Relaxed surfaces of TlMg3Zn8Te12 (P1)

Miller indices refer to the conventional cell with roughly a = 11.6 Å, b = 11.6 Å, c = 14.5 Å, alpha = 120.2°, beta = 120.4°, gamma = 69.5°. A slab's termination, or an adsorbate's site, needn't be the most stable one. Unless it was free, the lattice is the bulk crystal's, which may come from another functional.

A (001) slab (6 Mg, 24 Te, 2 Tl and 16 Zn atoms), relaxed in r2SCAN with the first 18 atoms held:
48
Lattice="11.6832 0 0 4.0631 10.9683 0 0 0 24.9112" pbc="T T F"
Te 9.557 0.009 10.302
Te 6.814 3.396 10.339
Te 4.386 7.016 10.433
Mg 9.362 7.903 11.398
Zn 2.842 0.433 11.604
Zn 11.872 4.272 11.582
Te 2.659 3.16 11.709
Te 11.917 6.895 11.929
Te 9.419 10.647 11.909
Zn 10.246 0.348 12.784
Mg 7.792 4.022 12.871
Zn 5.187 7.737 12.864
Te 7.631 6.783 13.245
Te 5.122 10.363 13.268
Te 10.354 3.005 13.353
Tl 3.589 3.87 14.345
Zn 6.172 0.028 14.39
Zn 12.632 7.546 14.364
Te 12.835 7.6 7.35
Te 6.398 0.24 7.483
Tl 10.745 0.733 7.494
Te 3.568 4.016 7.464
Zn 10.558 8.67 7.816
Zn 12.921 5.092 7.935
Mg 3.935 1.328 7.969
Te 8.52 7.254 8.713
Te 11.091 3.651 9.044
Te 5.945 10.897 9.088
Zn 8.764 4.704 9.259
Zn 6.239 8.372 9.284
Zn 4.323 4.373 9.966
Mg 13.525 8.201 10.024
Zn 7.026 0.683 10.051
Te 12.739 10.186 14.545
Te 3.536 6.738 14.656
Te 6.222 2.741 14.758
Zn 11.198 3.84 15.845
Zn 8.728 7.403 15.761
Mg 2.136 0.015 15.895
Te 11.154 6.442 16.173
Te 8.761 9.991 16.231
Te 1.918 2.8 16.356
Zn 7.523 3.907 16.729
Zn 4.995 7.5 16.727
Mg 10.018 0.198 16.769
Te 7.078 6.278 17.57
Te 9.596 2.737 17.679
Te 4.513 9.781 17.787

A (001) slab (6 Mg, 24 Te, 2 Tl and 16 Zn atoms), relaxed in r2SCAN with the first 19 atoms held:
48
Lattice="11.6832 0 0 4.0631 10.9683 0 0 0 24.9053" pbc="T T F"
Te 2.659 3.16 10.268
Te 11.917 6.895 10.488
Te 9.419 10.647 10.468
Zn 10.246 0.348 11.344
Mg 7.792 4.022 11.43
Zn 5.187 7.737 11.423
Te 7.631 6.783 11.804
Te 5.122 10.363 11.827
Te 10.354 3.005 11.912
Zn 6.172 0.028 12.949
Tl 3.589 3.87 12.904
Zn 12.632 7.546 12.923
Te 12.745 10.189 13.233
Te 6.205 2.687 13.328
Te 3.49 6.735 13.283
Zn 8.498 7.262 14.25
Zn 11.041 3.729 14.375
Mg 6.076 10.888 14.392
Te 11.032 6.363 14.682
Te 8.715 7.384 7.26
Te 1.93 0.014 7.529
Te 11.231 3.729 7.508
Zn 9.056 4.903 7.792
Zn 6.523 8.569 7.805
Te 9.666 0.105 8.79
Te 6.945 3.458 8.787
Te 4.517 7.075 8.914
Mg 13.77 8.392 9.185
Zn 7.289 0.877 9.27
Zn 4.621 4.503 9.253
Zn 2.726 0.383 9.906
Zn 11.779 4.196 9.933
Mg 9.393 7.913 9.881
Te 8.646 9.895 14.703
Te 1.815 2.704 14.855
Zn 6.996 3.497 15.774
Zn 4.472 7.244 15.876
Mg 13.693 10.86 15.896
Te 6.928 6.139 16.029
Te 9.495 2.705 16.231
Te 4.516 9.795 16.382
Mg 12.606 7.393 16.723
Zn 9.924 10.939 16.72
Zn 3.365 3.626 16.751
Te 5.431 2.362 17.607
Te 3.021 5.974 17.714
Tl 9.494 5.531 17.838
Te 11.931 9.785 17.815

A (1-10) slab (12 Mg, 48 Te, 4 Tl and 32 Zn atoms), relaxed in r2SCAN with the first 32 atoms held:
96
Lattice="14.568 0 0 -2.8059 15.1625 0 0 0 25.7911" pbc="T T F"
Te 0.566 1.627 11.467
Zn 3.196 1.996 11.612
Te 7.201 5.29 11.649
Te -0.736 9.046 11.554
Zn 13.792 3.868 11.698
Zn 9.838 5.679 11.656
Zn 1.939 9.459 11.708
Te 5.841 12.932 11.743
Te 3.203 7.125 11.85
Zn 12.404 11.329 11.775
Te 11.184 3.397 11.865
Zn 5.821 7.604 11.852
Te 9.792 11.002 11.87
Zn 8.496 13.401 11.865
Te 1.779 14.776 11.885
Zn 4.413 15.14 11.913
Te 3.798 3.338 13.884
Te 10.329 7.122 13.891
Te 2.527 10.851 13.887
Te 9.333 14.824 13.878
Tl 1.639 0.303 14.008
Te 7.969 1.418 14.009
Zn 10.643 1.783 13.985
Mg 6.543 3.836 13.956
Te -0.03 5.05 14.022
Zn 2.582 5.693 13.998
Tl -1.396 7.589 13.962
Te 6.578 8.887 14.025
Zn 9.155 9.533 13.976
Mg 5.249 11.347 13.963
Te -1.355 12.404 13.993
Zn 1.197 13.129 13.98
Tl 6.124 8.044 6.57
Te 3.091 7.089 6.994
Te 0.69 1.196 7.067
Te 11.182 3.222 7.09
Te 7.262 5.035 7.113
Te 9.59 10.784 7.141
Te -0.811 8.902 7.203
Te 1.653 14.623 7.153
Te 5.842 12.523 7.311
Mg 13.789 3.394 7.844
Zn 9.692 5.198 7.836
Zn 1.704 9.011 7.846
Zn 3.09 1.548 7.913
Mg 12.198 11.016 7.883
Zn 8.336 12.832 8.001
Tl 4.337 14.795 7.986
Zn -0.007 0.115 9.375
Zn 6.593 4.038 9.359
Mg 2.684 5.852 9.37
Zn 13.12 7.576 9.368
Mg 10.637 1.983 9.483
Te 4.014 3.355 9.498
Te 10.52 7.066 9.515
Te -0.076 5.345 9.632
Mg 9.05 9.499 9.581
Te 2.567 10.856 9.55
Mg 1.15 13.264 9.599
Te 9.152 14.676 9.584
Te 6.357 8.982 9.682
Zn 5.223 11.323 9.679
Te -1.586 12.902 9.698
Te 7.865 1.608 9.846
Mg 8.529 13.429 16.145
Te 1.85 14.671 16.114
Zn 7.28 0.06 16.23
Te 11.227 3.29 16.158
Te 7.149 5.301 16.238
Te 3.256 7.066 16.166
Te 9.813 10.889 16.152
Te 5.781 12.89 16.209
Mg 9.881 5.722 16.348
Zn 5.868 7.637 16.294
Mg 1.948 9.532 16.297
Zn 12.418 11.385 16.272
Mg 3.313 2.01 16.417
Zn 13.799 3.861 16.429
Te -0.814 9.053 16.374
Te 0.591 1.661 16.707
Zn 10.391 1.472 17.826
Zn 8.951 9.105 17.821
Zn 4.974 11.046 17.828
Zn 0.985 12.886 17.789
Zn 6.413 3.448 17.889
Zn 2.414 5.304 17.896
Zn 11.483 14.769 17.919
Zn 12.92 7.191 17.98
Te -1.535 12.722 18.443
Te 7.857 1.365 18.453
Te 6.433 8.984 18.481
Te -0.111 5.227 18.593
Te 2.502 10.941 18.617
Te 9.003 14.623 18.624
Te 3.979 3.405 18.734
Te 10.434 7.139 18.669

A (100) slab (12 Mg, 48 Te, 4 Tl and 32 Zn atoms), relaxed in r2SCAN with the first 54 atoms held:
96
Lattice="11.6832 0 0 -4.3778 12.6039 0 0 0 34.1809" pbc="T T F"
Zn -2.429 11.431 11.543
Te 3.476 7.932 11.727
Te -0.81 6.685 12.161
Mg 5.104 10.174 12.187
Mg 0.921 8.827 12.431
Te 6.732 5.314 12.72
Te 2.591 3.885 12.949
Zn 8.43 7.422 12.877
Te 9.997 2.706 13.107
Zn 4.192 5.974 13.314
Zn 0.057 4.646 13.595
Te 6.157 0.977 13.774
Zn 7.625 3.145 14.062
Te -2.287 11.935 14.084
Mg 3.56 1.659 14.489
Te 5.18 11.08 14.793
Tl 0.405 1.711 15.118
Te 0.979 9.479 15.145
Te 8.365 8.122 15.44
Zn 2.685 11.558 15.364
Zn -1.536 10.065 15.71
Te 4.304 6.767 15.854
Zn 5.868 8.952 16.114
Te 0.221 5.223 16.256
Zn 1.794 7.355 16.476
Te 7.662 3.794 16.645
Mg 9.318 5.993 16.964
Te 3.388 2.478 17.217
Mg 5.129 4.641 17.491
Te 10.957 1.127 17.9
Te 2.437 12.427 17.901
Zn 0.915 3.215 18.035
Te -1.719 11.08 18.244
Zn 8.474 1.854 18.285
Zn 4.373 0.502 18.687
Te 5.976 9.515 18.771
Te 1.827 8.092 19.058
Zn 7.494 11.649 19.207
Mg 3.414 10.37 19.504
Te 9.125 6.702 19.71
Tl -0.789 8.961 19.966
Te 5.084 5.428 20.184
Zn 6.664 7.561 20.436
Te 0.938 4.116 20.504
Zn 2.576 6.16 20.742
Te 8.467 2.747 20.776
Te 4.386 1.211 21.245
Zn -1.532 4.75 21.24
Zn 6.012 3.295 21.56
Te -4.144 12.4 21.744
Mg 1.862 2.038 22.204
Te 3.254 11.153 22.178
Mg 9.362 0.692 22.448
Te -0.888 9.782 22.737
Te 6.549 10.427 7.001
Te 2.456 8.974 7.495
Te -1.662 7.861 7.783
Te 5.863 6.516 8.201
Zn 4.28 10.546 8.231
Zn 7.58 8.463 8.52
Te 1.883 5.001 8.687
Zn 0.2 9.352 8.653
Te 9.405 3.555 8.871
Zn 3.423 7.065 9.122
Mg 6.92 11.678 9.297
Mg -0.686 5.799 9.411
Te 5.084 2.199 9.53
Tl 6.854 4.436 9.828
Te 1.103 1.059 10.314
Zn 2.822 3.283 10.335
Te 4.2 12.182 10.4
Zn 10.234 1.851 10.631
Te 0.053 10.881 10.773
Zn 5.991 0.417 11.156
Te 7.617 9.367 11.188
Zn 0.777 11.849 22.801
Te 6.634 8.431 22.956
Te 2.546 6.995 23.28
Zn -3.383 10.469 23.373
Zn 4.091 9.076 23.642
Te -1.465 5.563 23.779
Mg 7.52 5.982 23.79
Te 5.656 4.073 24.159
Zn 0.204 7.766 24.183
Zn -0.689 3.293 24.726
Te 1.836 2.966 24.88
Zn 6.716 1.956 24.998
Te 9.268 1.415 25.239
Te 5.017 0.037 25.439
Zn 2.369 0.547 25.491
Zn 5.864 11.646 25.841
Te -3.338 11.047 25.99
Mg 1.62 10.155 26.219
Te 4.3 9.675 26.259
Tl 2.92 6.246 26.418
Te 0.165 7.992 26.764

A (010) slab (12 Mg, 48 Te, 4 Tl and 32 Zn atoms), relaxed in r2SCAN with the first 54 atoms held:
96
Lattice="11.6967 0 0 4.3441 12.5764 0 0 0 34.3308" pbc="T T F"
Zn 3.174 1.862 11.741
Te 9.197 5.346 11.938
Te 4.953 6.703 12.17
Zn 10.771 3.191 12.34
Mg 6.604 4.516 12.556
Te 12.314 8.064 12.862
Mg 2.42 5.914 13.035
Te 8.26 9.503 13.265
Te 3.939 10.607 13.277
Zn 9.809 7.358 13.526
Zn 5.703 8.682 13.747
Te 11.724 12.221 13.895
Te 3.43 1.298 14.282
Zn 13.277 10.129 14.254
Zn 9.258 11.695 14.635
Te 10.967 2.335 14.791
Te 6.547 3.896 15.283
Tl 6.007 11.599 15.313
Mg 8.363 1.765 15.507
Te 2.356 5.245 15.752
Zn 4.072 3.228 15.938
Te 9.924 6.556 16.052
Zn 11.524 4.394 16.275
Te 5.74 7.994 16.382
Zn 7.406 5.945 16.67
Te 13.391 9.473 16.841
Zn 3.274 7.341 17.104
Te 9.134 10.925 17.227
Mg 10.8 8.72 17.61
Mg 6.544 10.133 18.126
Te 4.799 12.298 18.075
Te 8.102 0.975 18.205
Te 3.887 2.255 18.463
Zn 14.077 11.472 18.525
Zn 5.636 0.252 18.87
Te 11.497 3.76 18.915
Te 7.528 5.202 19.254
Zn 1.393 1.709 19.444
Zn 9.057 2.998 19.643
Te 3.179 6.717 19.735
Tl 4.876 4.416 20.097
Te 10.632 7.999 20.312
Mg 12.32 5.821 20.6
Te 6.574 9.325 20.784
Zn 8.159 7.225 20.93
Te 14.049 10.579 21.003
Zn 4.1 8.615 21.393
Te 9.896 12.041 21.402
Zn 11.577 10.025 21.768
Te 1.559 0.932 21.965
Te 9.011 2.289 22.197
Zn 7.477 11.354 22.368
Mg 10.663 0.102 22.583
Te 4.675 3.65 22.889
Te 12.284 2.869 7.102
Te 7.936 4.416 7.572
Te 3.918 5.592 8.056
Mg 9.829 2.712 8.285
Te 11.41 6.796 8.376
Zn 13.164 4.878 8.636
Zn 5.756 4.015 8.84
Te 7.38 8.221 8.84
Te 3.419 9.667 9.065
Zn 8.964 6.2 9.301
Mg 0.922 1.72 9.458
Zn 4.949 7.534 9.559
Te 10.842 11.176 9.552
Tl 12.51 8.877 9.947
Mg 8.457 10.077 10.488
Te 6.663 12.262 10.471
Te 9.897 1.189 10.694
Zn 4.117 11.451 10.811
Te 5.659 2.447 10.946
Zn 7.287 0.324 11.284
Te 1.486 3.882 11.344
Mg 6.455 1.533 22.982
Te 12.296 5.025 23.282
Te 8.139 6.395 23.464
Zn 2.228 2.925 23.599
Zn 9.707 4.328 23.778
Te 4.056 7.663 23.914
Zn 13.19 7.365 24.028
Zn 5.81 5.554 24.339
Te 11.4 9.164 24.361
Mg 4.995 10.048 24.809
Te 7.659 10.476 24.883
Zn 12.324 11.372 25.189
Te 14.858 11.995 25.382
Zn 3.684 0.297 25.652
Te 6.355 0.76 25.753
Zn 11.499 1.76 26.014
Te 2.286 2.346 26.212
Zn 7.317 3.142 26.406
Te 9.836 3.665 26.395
Tl 8.546 6.995 26.618
Te 5.842 5.13 26.903
